Relaxed structures from a DFT study of C substituting for Si at the (131) twin boundary in C54 TiSi2

They can include metastable forms and reference structures, such as a clean host or a free molecule. Learned potentials proposed many of the starting structures, and made any amorphous part.

A bicrystal and its third vector (CSi95Ti48), relaxed in r2SCAN:
144
Lattice="6.2637 7.4844 0.0088 -3.5063 7.4844 -0.003 0.0332 0.0045 27.4779" pbc="T T T"
Ti 1.402 2.963 0.412
Si 0.339 5.356 0.396
Si -0.901 8.063 0.444
Si 3.984 8.062 0.449
Ti 2.782 10.448 0.412
Si 1.716 12.839 0.402
Si 0.209 0.777 0.934
Si 1.587 8.262 0.934
Ti -2.14 5.872 0.956
Ti 2.745 5.871 0.964
Si -1.056 3.392 1.116
Si 0.323 10.875 1.118
Ti 0.249 6.975 2.62
Ti 5.135 6.974 2.63
Si 1.451 4.501 2.735
Si -0.923 9.432 2.669
Si 3.961 9.434 2.676
Si 2.831 11.985 2.736
Ti 0.148 2.375 3.23
Si -0.999 4.831 3.23
Si 3.886 4.831 3.232
Ti 1.525 9.86 3.233
Si -2.198 7.37 3.294
Si 2.687 7.37 3.297
Ti 2.597 3.515 4.988
Si 1.419 5.986 4.962
Si 0.267 8.517 5.008
Si 5.154 8.525 5.025
Ti 3.979 11.001 5.001
Si 2.8 13.478 4.972
Ti -1.023 6.38 5.537
Ti 3.861 6.384 5.538
Si -2.178 8.858 5.518
Si 2.706 8.854 5.513
Si 0.158 3.901 5.573
Si 1.532 11.383 5.567
Si -1.113 2.502 7.228
Si 0.253 9.975 7.206
Si -2.287 5.042 7.297
Si 2.58 5.042 7.285
Ti -3.45 7.516 7.27
Ti 1.43 7.505 7.268
Si 0.149 5.376 7.802
Ti 2.692 10.383 7.84
Si 1.524 12.874 7.773
Ti 1.334 2.896 7.876
Si -1.006 7.916 7.88
Si 3.874 7.906 7.873
Ti -1.108 4.045 9.546
Si 2.593 6.494 9.525
Si -2.275 6.572 9.536
Ti 0.237 11.496 9.485
Si 0.046 1.554 9.604
Si 1.407 8.96 9.554
Ti 0.149 6.855 10.141
Si 3.836 9.394 10.076
Si 2.732 11.994 10.055
Si 1.327 4.411 10.178
Ti 5.022 6.909 10.159
Si -0.996 9.317 10.187
Si 1.428 10.569 11.403
Si 0.062 3.069 11.891
Si -1.131 5.621 11.996
Si 3.742 5.629 11.972
Ti -2.296 8.032 11.951
Ti 2.548 8.136 11.97
Si 5.031 8.492 12.203
Si 1.319 5.836 12.309
Si 2.688 13.27 12.268
Ti 2.561 3.416 12.429
Ti 3.815 10.913 12.399
C 1.332 9.868 13.055
Ti 0.037 4.491 14.15
Ti 1.404 11.962 14.109
Si 1.201 2.06 14.156
Si 3.732 6.933 14.195
Si -1.151 6.962 14.158
Si 2.596 9.595 14.406
Si 1.23 6.714 14.626
Si 2.64 14.219 14.6
Ti 0.134 9.118 14.69
Ti 5.035 9.118 14.695
Si 2.481 4.106 14.884
Si 3.88 11.629 14.855
Si 3.764 5.546 16.405
Si -1.131 5.567 16.388
Ti -2.324 7.998 16.395
Ti 2.571 7.986 16.399
Si 0.008 2.993 16.479
Si 1.37 10.476 16.515
Ti 1.308 5.13 16.966
Si 0.129 7.621 17.047
Si 5.024 7.61 17.043
Si -1.062 10.137 16.988
Si 3.833 10.145 16.986
Ti 2.687 12.607 16.986
Si 0.026 1.501 18.708
Ti -1.148 3.976 18.729
Si 1.405 8.989 18.718
Ti 0.231 11.463 18.737
Si -2.324 6.458 18.754
Si 2.561 6.452 18.765
Si 1.294 3.59 19.326
Si 0.123 6.12 19.254
Si 5.007 6.125 19.259
Ti -1.036 8.594 19.291
Ti 3.849 8.595 19.291
Si 2.675 11.075 19.331
Si -2.314 4.997 20.96
Si 2.57 4.996 20.968
Ti 1.391 7.466 21.011
Si 0.23 9.94 21.046
Ti 2.772 14.95 21.018
Si 5.115 9.939 21.051
Si 1.298 2.112 21.555
Ti 0.129 4.595 21.579
Si -1.048 7.075 21.615
Si 3.836 7.077 21.62
Si 2.675 9.596 21.556
Ti 1.509 12.081 21.582
Ti 2.569 3.467 23.282
Si 1.418 5.952 23.314
Si 0.222 8.47 23.284
Si 5.108 8.469 23.287
Ti 3.949 10.949 23.284
Si 2.797 13.436 23.313
Si -1.015 5.595 23.806
Si 3.869 5.595 23.813
Si 0.124 3.076 23.871
Ti -2.214 8.091 23.907
Ti 2.671 8.091 23.909
Si 1.503 10.561 23.874
Si 1.393 4.386 25.591
Si 2.772 11.868 25.589
Ti 0.175 6.917 25.654
Ti 5.061 6.917 25.665
Si -0.93 9.379 25.717
Si 3.956 9.376 25.724
Si -2.277 6.444 25.936
Si 2.608 6.444 25.943
Si 0.106 1.69 26.046
Si 1.483 9.176 26.048
Ti -1.031 4.066 26.128
Ti 0.347 11.552 26.13

A bicrystal and its third vector (CSi47Ti24), relaxed in r2SCAN:
72
Lattice="4.885 0 -0.0013 1.3787 7.4844 -0.0017 -0.0072 -0.0049 27.4974" pbc="T T T"
Si 2.612 0.581 0.447
Ti 1.407 2.968 0.409
Si 5.233 5.364 0.398
Si 0.214 0.785 0.944
Ti 2.752 5.878 0.972
Si 3.834 3.399 1.124
Ti 5.141 6.98 2.636
Si 2.588 1.955 2.674
Si 1.457 4.505 2.737
Ti 5.036 2.38 3.24
Si 3.892 4.835 3.238
Si 2.694 7.376 3.305
Si 3.781 1.042 5.024
Ti 2.607 3.52 4.999
Si 1.426 5.992 4.968
Si 1.332 1.376 5.522
Ti 3.868 6.386 5.547
Si 5.049 3.899 5.578
Si 3.779 2.508 7.234
Ti 0.059 0.036 7.278
Si 2.59 5.045 7.29
Si 5.034 5.39 7.787
Si 2.509 0.444 7.884
Ti 1.337 2.898 7.876
Ti 3.78 4.037 9.536
Si 2.615 6.58 9.531
Si 4.922 1.522 9.608
Si 1.382 4.531 10.055
Ti 5.035 6.874 10.135
Si 2.506 1.849 10.204
Si 5.02 3.147 11.521
Ti 1.068 0.646 12.015
Si 3.715 5.662 11.984
Si 1.266 5.793 12.303
Ti 2.596 3.41 12.434
C 4.605 2.268 13.054
Ti 4.831 4.422 14.112
Si 3.656 6.923 14.163
Si 1.148 2.049 14.319
Si 6.048 6.672 14.629
Ti 3.563 1.591 14.712
Si 2.396 4.099 14.886
Ti 1.091 0.482 16.412
Si 3.681 5.537 16.392
Si 4.801 2.964 16.52
Si 2.359 2.63 17.01
Ti 1.23 5.104 16.983
Si 3.55 0.103 17.077
Si 4.829 1.483 18.734
Ti 3.656 3.955 18.749
Si 2.479 6.433 18.772
Ti 2.388 1.086 19.31
Si 1.215 3.569 19.345
Si 4.926 6.099 19.274
Si 2.488 4.974 20.986
Ti 6.195 7.443 21.034
Si 3.654 2.433 21.063
Si 1.214 2.088 21.573
Ti 4.932 4.574 21.598
Si 3.754 7.055 21.635
Si 3.646 0.961 23.305
Ti 2.486 3.443 23.298
Si 1.333 5.929 23.326
Si 3.785 5.57 23.831
Ti 1.209 0.582 23.929
Si 4.926 3.055 23.894
Si 1.312 4.364 25.599
Si 2.495 1.876 25.738
Ti 4.974 6.898 25.674
Si 2.521 6.421 25.97
Si 4.907 1.67 26.074
Ti 3.772 4.05 26.153
